Relaxed structures: P63/mmc Re(0001) on Pm-3m SrZrO3(110)

11 cells of Re(0001) on 3 of SrZrO3(110), with [5-4-10] along [1-11]; the film is strained by +3.7% and −2.8% in the plane and −0.3% along its normal. The learned potential PET-MAD placed the film on the substrate, for up to three pairs of terminations. DFT then relaxed up to 6 Å on each side of the interface, with the rest of the substrate held and the rest of the film rigid, and the same atoms of each slab alone.

The interface (O63Re66Sr21Zr21), relaxed in r2SCAN+rVV10:
171
Lattice="4.1398 5.8546 0 -8.2797 5.8546 0 0 0 46.08" pbc="T T F"
O -6.205 4.827 7.012
O -2.065 4.827 7.012
O 2.075 4.827 7.012
O 0.002 2.68 7.72
O -4.138 8.534 7.72
O 0.002 8.535 7.72
Sr 0.002 0.119 7.868
Zr -2.068 3.133 7.923
Zr 2.072 3.133 7.923
Sr -4.138 5.974 7.868
Sr 0.002 5.974 7.868
Zr -2.068 8.988 7.923
O -6.208 7.019 9.082
O -2.068 7.019 9.082
O 2.071 7.019 9.082
O -2.071 4.005 9.683
O 2.069 4.005 9.683
O -2.071 9.86 9.683
O -4.139 5.761 10.801
O 0 5.761 10.801
Zr -6.21 5.888 10.76
Zr -2.07 5.888 10.76
Zr 2.07 5.888 10.76
O -4.139 11.615 10.801
Sr -4.14 3.079 10.966
Sr 0 3.079 10.966
Sr -4.14 8.934 10.966
O -2.07 1.464 12.277
O -6.21 4.391 12.277
O -2.07 4.391 12.277
O 2.07 4.391 12.277
O -6.21 7.318 12.277
O -2.07 7.318 12.277
Sr 0 0 13.74
O -4.14 2.927 13.74
Zr -2.07 2.927 13.74
O 0 2.927 13.74
Zr 2.07 2.927 13.74
Sr -4.14 5.855 13.74
Sr 0 5.855 13.74
O -4.14 8.782 13.74
Zr -2.07 8.782 13.74
O -2.07 1.464 15.204
O -6.21 4.391 15.204
O -2.07 4.391 15.204
O 2.07 4.391 15.204
O -6.21 7.318 15.204
O -2.07 7.318 15.204
O 0 0 16.667
Sr -4.14 2.927 16.667
Sr 0 2.927 16.667
Zr -6.21 5.855 16.667
O -4.14 5.855 16.667
Zr -2.07 5.855 16.667
O 0 5.855 16.667
Zr 2.07 5.855 16.667
Sr -4.14 8.782 16.667
O -2.07 1.464 18.131
O -6.21 4.391 18.131
O -2.07 4.391 18.131
O 2.07 4.391 18.131
O -6.21 7.318 18.131
O -2.07 7.318 18.131
Sr 0 0 19.595
O -4.14 2.927 19.595
Zr -2.07 2.927 19.595
O 0 2.927 19.595
Zr 2.07 2.927 19.595
Sr -4.14 5.855 19.595
Sr 0 5.855 19.595
O -4.14 8.782 19.595
Zr -2.07 8.782 19.595
O -2.07 1.464 21.058
O -6.21 4.391 21.058
O -2.07 4.391 21.058
O 2.07 4.391 21.058
O -6.21 7.318 21.058
O -2.07 7.318 21.058
O -4.136 6.103 22.434
Sr -4.097 8.767 22.388
Sr -0.098 2.976 22.483
Zr -6.168 5.828 22.52
Zr -2.1 5.817 22.519
O -0.023 5.805 22.465
Zr 2.062 5.848 22.526
O -8.259 5.866 22.542
Sr 0.04 8.684 22.544
O -2.344 4.193 23.785
O -5.874 4.219 23.855
O 2.027 4.428 24.021
O 1.934 7.237 24.079
O -1.973 7.121 24.177
O -6.173 7.058 24.256
O -4.121 8.993 24.841
O 0.009 2.886 24.949
Sr -4.138 11.686 25.119
Sr -4.125 5.611 25.169
Sr 0.03 5.82 25.18
Zr -6.148 8.749 25.401
Zr -1.974 2.944 25.548
Zr -2.147 8.71 25.456
O -0.013 8.681 25.715
O -2.007 4.902 26.363
O -6.244 4.765 26.725
O 1.313 4.382 26.874
Re 0.036 8.184 27.867
Re -2.361 6.575 27.963
Re -1.412 1.313 28.135
Re 0.687 2.838 28.148
Re -7.184 6.122 28.133
Re -4.827 7.678 28.109
Re 2.967 4.511 28.18
Re -2.728 9.22 28.205
Re -1.951 4.044 28.282
Re -4.637 4.984 28.303
Re 0.391 5.684 28.321
Re -6.5 7.523 30.236
Re -1.613 8.041 30.16
Re -0.857 2.763 30.286
Re -3.529 3.739 30.296
Re 1.418 4.332 30.326
Re -1.253 5.432 30.334
Re 3.662 5.938 30.278
Re -3.867 6.46 30.272
Re 1.075 7.046 30.305
Re -4.287 9.107 30.296
Re -6.158 4.878 30.35
Re 0.334 5.528 32.546
Re -2.657 9.236 32.546
Re -1.543 1.272 32.584
Re 0.731 2.868 32.58
Re -1.914 3.922 32.569
Re 2.992 4.462 32.567
Re -4.542 5 32.555
Re -7.188 6.072 32.587
Re -2.308 6.607 32.582
Re -4.947 7.657 32.574
Re -0.049 8.181 32.605
Re -0.868 2.746 34.737
Re -3.503 3.81 34.737
Re 1.39 4.342 34.737
Re -6.137 4.875 34.737
Re -1.245 5.407 34.737
Re 3.648 5.939 34.737
Re -3.879 6.471 34.737
Re 1.013 7.004 34.737
Re -6.514 7.536 34.737
Re -1.621 8.068 34.737
Re -4.256 9.133 34.737
Re -1.516 1.307 36.993
Re 0.743 2.904 36.993
Re -1.892 3.968 36.993
Re 3.001 4.501 36.993
Re -4.526 5.033 36.993
Re 0.366 5.565 36.993
Re -7.161 6.097 36.993
Re -2.268 6.63 36.993
Re -4.903 7.694 36.993
Re -0.01 8.226 36.993
Re -2.644 9.291 36.993
Re -0.863 2.749 39.103
Re -3.498 3.814 39.103
Re 1.395 4.346 39.103
Re -6.132 4.878 39.103
Re -1.239 5.411 39.103
Re 3.653 5.943 39.103
Re -3.874 6.475 39.103
Re 1.019 7.007 39.103
Re -6.508 7.54 39.103
Re -1.616 8.072 39.103
Re -4.25 9.136 39.103

The strained slab of P63/mmc Re(0001) alone (Re66), relaxed in r2SCAN+rVV10:
66
Lattice="4.1398 5.8546 0 -8.2797 5.8546 0 0 0 24" pbc="T T F"
Re -1.52 1.278 6.546
Re 0.738 2.875 6.546
Re -1.896 3.939 6.546
Re 2.996 4.471 6.546
Re -4.531 5.004 6.546
Re 0.362 5.536 6.546
Re -7.165 6.068 6.546
Re -2.273 6.6 6.546
Re -4.907 7.665 6.546
Re -0.014 8.197 6.546
Re -2.649 9.262 6.546
Re -0.865 2.714 8.637
Re -3.5 3.779 8.637
Re 1.393 4.311 8.637
Re -6.134 4.843 8.637
Re -1.242 5.375 8.637
Re 3.651 5.908 8.637
Re -3.876 6.44 8.637
Re 1.016 6.972 8.637
Re -6.511 7.504 8.638
Re -1.618 8.037 8.637
Re -4.252 9.101 8.637
Re -1.521 1.275 10.937
Re 0.737 2.872 10.937
Re -1.897 3.936 10.937
Re 2.995 4.468 10.937
Re -4.531 5 10.937
Re 0.361 5.533 10.937
Re -7.166 6.065 10.937
Re -2.273 6.597 10.937
Re -4.908 7.662 10.937
Re -0.015 8.194 10.937
Re -2.65 9.258 10.937
Re -0.853 2.735 13.1
Re -3.488 3.799 13.1
Re 1.405 4.331 13.1
Re -6.122 4.863 13.1
Re -1.23 5.396 13.1
Re 3.663 5.928 13.1
Re -3.864 6.46 13.1
Re 1.029 6.992 13.1
Re -6.498 7.525 13.1
Re -1.606 8.057 13.1
Re -4.24 9.121 13.1
Re -1.5 1.296 15.356
Re 0.758 2.893 15.356
Re -1.877 3.957 15.356
Re 3.016 4.49 15.356
Re -4.511 5.022 15.356
Re 0.382 5.554 15.356
Re -7.145 6.086 15.356
Re -2.253 6.618 15.356
Re -4.887 7.683 15.356
Re 0.005 8.215 15.356
Re -2.629 9.28 15.356
Re -0.848 2.738 17.467
Re -3.482 3.803 17.467
Re 1.41 4.335 17.467
Re -6.117 4.867 17.467
Re -1.224 5.399 17.467
Re 3.668 5.932 17.467
Re -3.859 6.464 17.467
Re 1.034 6.996 17.467
Re -6.493 7.528 17.467
Re -1.6 8.061 17.467
Re -4.235 9.125 17.467
